Relaxed surfaces of LaTh3Cr8Si8 (P4/mmm)

Miller indices refer to the conventional cell with roughly a = 5.7 Å, c = 10.8 Å. A slab's termination, or an adsorbate's site, needn't be the most stable one. Unless it was free, the lattice is the bulk crystal's, which may come from another functional.

A (001) slab (16 Cr, 2 La, 16 Si and 6 Th atoms), relaxed in r2SCAN:
40
Lattice="5.8614 0 0 0 11.7229 0 0 0 26.179" pbc="T T F"
La 0 0.071 7.99
Th 2.931 8.732 8.197
Si 0 8.865 8.928
Si 2.931 11.645 8.929
Si 0 2.813 9.309
Si 2.931 5.981 9.266
Cr 1.567 1.358 10.49
Cr 4.295 1.358 10.49
Cr 1.47 4.402 10.46
Cr 4.392 4.402 10.46
Cr 1.364 7.428 10.488
Cr 4.498 7.428 10.488
Cr 1.463 10.257 10.486
Cr 4.398 10.257 10.486
Si 2.931 2.918 11.864
Si 0 5.876 11.869
Si 2.931 8.81 11.886
Si 0 11.705 11.884
Th 0 2.928 13.018
Th 2.931 5.864 13.018
Th 2.931 0.002 13.161
Th 0 8.789 13.161
Si 0 0.014 14.31
Si 2.931 2.948 14.293
Si 0 5.843 14.295
Si 2.931 8.779 14.314
Cr 1.364 1.566 15.691
Cr 4.497 1.566 15.691
Cr 1.463 4.395 15.693
Cr 4.398 4.395 15.693
Cr 1.567 7.22 15.689
Cr 4.295 7.22 15.689
Cr 1.47 10.264 15.719
Cr 4.391 10.264 15.719
Si 2.931 0.12 16.913
Si 0 8.675 16.87
Si 0 3.003 17.251
Si 2.931 5.783 17.25
Th 2.931 2.87 17.982
La 0 5.933 18.189

A (001) slab (8 Cr, 1 La, 8 Si and 3 Th atoms), relaxed in r2SCAN with the first 10 atoms held:
20
Lattice="5.8614 0 0 0 5.8614 0 0 0 24.9543" pbc="T T F"
Cr 1.472 1.472 10.47
Cr 4.39 1.472 10.47
Cr 1.472 4.39 10.47
Cr 4.39 4.39 10.47
Si 0 0 11.87
Si 2.931 2.931 11.881
Th 2.931 0 13.089
Th 0 2.931 13.089
Si 0 0 14.309
Si 2.931 2.931 14.298
La 0 0 7.991
Th 2.931 2.931 8.21
Si 2.931 0 8.981
Si 0 2.931 8.981
Cr 1.468 1.468 15.662
Cr 4.394 1.468 15.662
Cr 1.468 4.394 15.662
Cr 4.394 4.394 15.662
Si 2.931 0 16.869
Si 0 2.931 16.869

A (113) slab (32 Cr, 4 La, 32 Si and 12 Th atoms), relaxed in r2SCAN:
80
Lattice="8.2893 0 0 4.1447 16.2995 0 0 0 25.0552" pbc="T T F"
Cr 4.145 0.152 8.018
Cr 8.289 0.184 7.981
Cr 6.222 8.374 8.049
Cr 10.356 8.374 8.049
Si 8.289 13.943 8.104
Si 4.145 13.972 8.144
Si 2.036 5.882 8.154
Si 6.254 5.882 8.154
La 4.145 3.651 8.452
Th 8.289 3.672 8.613
Th 6.214 11.81 8.628
Th 10.365 11.81 8.628
Si 2.069 1.309 8.84
Si 6.22 1.309 8.84
Si 4.145 9.492 8.865
Si 8.289 9.493 8.878
Cr 4.145 6.908 9.145
Cr 6.23 15.007 9.132
Cr 10.348 15.007 9.132
Cr 8.289 6.917 9.163
Cr 2.072 5.326 10.6
Cr 6.217 5.326 10.6
Cr 4.145 13.446 10.61
Cr 8.289 13.47 10.579
Si 2.08 2.831 10.752
Si 6.209 2.831 10.752
Si 4.145 10.969 10.797
Si 8.289 10.989 10.807
Th 4.145 0.474 11.163
La 8.289 0.471 11.169
Th 6.217 8.626 11.185
Th 10.361 8.626 11.185
Si 4.145 6.283 11.589
Si 8.289 6.281 11.593
Si 6.219 14.417 11.596
Si 10.36 14.417 11.596
Cr 4.145 3.786 11.841
Cr 8.289 3.789 11.841
Cr 6.207 11.911 11.866
Cr 10.372 11.911 11.866
Cr 2.083 2.207 13.191
Cr 6.207 2.207 13.191
Cr 4.145 10.333 13.216
Cr 8.289 10.33 13.215
Si 4.145 7.836 13.467
Si 8.289 7.837 13.463
Si 6.215 16.001 13.46
Si 10.364 16.001 13.46
Th 2.072 5.493 13.871
Th 6.217 5.493 13.871
Th 4.145 13.644 13.893
La 8.289 13.649 13.888
Si 8.289 3.13 14.249
Si 4.145 3.15 14.259
Si 6.21 11.288 14.305
Si 10.369 11.288 14.305
Cr 4.145 0.672 14.446
Cr 8.289 0.648 14.477
Cr 6.217 8.792 14.456
Cr 10.361 8.792 14.456
Cr 4.145 7.211 15.912
Cr 8.289 7.202 15.893
Cr 6.204 15.411 15.925
Cr 10.375 15.411 15.925
Si 4.145 4.627 16.192
Si 8.289 4.625 16.178
Si 6.22 12.81 16.217
Si 10.358 12.81 16.217
Th 2.076 2.309 16.428
Th 6.214 2.309 16.428
Th 8.289 10.446 16.442
La 4.145 10.467 16.606
Si 4.145 0.147 16.912
Si 6.253 8.236 16.903
Si 10.325 8.236 16.903
Si 8.289 0.176 16.952
Cr 2.067 5.745 17.008
Cr 6.223 5.745 17.008
Cr 4.145 13.968 17.039
Cr 8.289 13.935 17.075

A (103) slab (32 Cr, 4 La, 32 Si and 12 Th atoms), relaxed in r2SCAN with the first 36 atoms held:
80
Lattice="5.8614 0 0 0 20.5007 0 0 0 27.117" pbc="T T F"
Th 2.931 2.904 11.303
Cr 1.472 8.043 11.313
Cr 4.39 8.043 11.313
Th 2.931 13.154 11.303
Cr 1.472 18.266 11.293
Cr 4.39 18.266 11.293
Si 2.931 10.019 11.773
Si 2.931 20.261 11.759
Si 0 13.781 12.349
Si 0 3.534 12.354
La 0 0.39 12.81
Cr 1.472 5.518 12.827
Cr 4.39 5.518 12.827
Th 0 10.641 12.81
Cr 1.472 15.763 12.793
Cr 4.39 15.763 12.793
Si 0 7.5 13.27
Si 0 17.748 13.266
Si 2.931 11.262 13.846
Si 2.931 1.02 13.86
Cr 1.472 3.015 14.327
Cr 4.39 3.015 14.327
Th 2.931 8.127 14.317
Cr 1.472 13.238 14.306
Cr 4.39 13.238 14.306
Th 2.931 18.377 14.317
Si 2.931 4.992 14.787
Si 2.931 15.234 14.773
Si 0 8.754 15.363
Si 0 19.007 15.367
Cr 1.472 0.49 15.84
Cr 4.39 0.49 15.84
Th 0 5.613 15.823
Cr 1.472 10.736 15.806
Cr 4.39 10.736 15.806
La 0 15.863 15.823
Si 2.931 0.698 7.893
Si 2.931 10.992 7.961
Cr 1.568 2.712 8.388
Cr 4.293 2.712 8.388
Cr 1.557 13.014 8.415
Cr 4.305 13.013 8.414
Th 2.931 8.008 8.494
Th 2.931 18.229 8.468
Si 2.931 4.896 8.658
Si 2.931 15.167 8.652
Si 0 8.469 9.284
Si 0 18.677 9.263
Cr 1.404 0.225 9.777
Cr 4.458 0.225 9.777
La 0 5.395 9.757
Cr 1.396 10.494 9.823
Cr 4.466 10.494 9.823
Th 0 15.635 9.812
Si 0 2.267 10.277
Si 0 12.522 10.288
Si 2.931 6.024 10.823
Si 2.931 16.273 10.811
Si 0 2.482 16.295
Si 0 12.727 16.316
Si 2.931 6.247 16.845
Si 2.931 16.502 16.84
Th 2.931 3.121 17.309
Cr 1.55 8.29 17.301
Cr 4.311 8.29 17.301
Th 2.931 13.389 17.305
Cr 1.547 18.548 17.335
Cr 4.315 18.548 17.335
Si 2.931 10.346 17.836
Si 2.931 0.096 17.882
Si 0 13.895 18.443
Si 0 3.572 18.466
Th 0 0.514 18.649
Cr 1.401 5.694 18.718
Cr 4.461 5.693 18.718
La 0 10.79 18.821
Cr 1.407 16.02 18.752
Cr 4.454 16.02 18.752
Si 0 7.685 19.1
Si 0 18.025 19.183
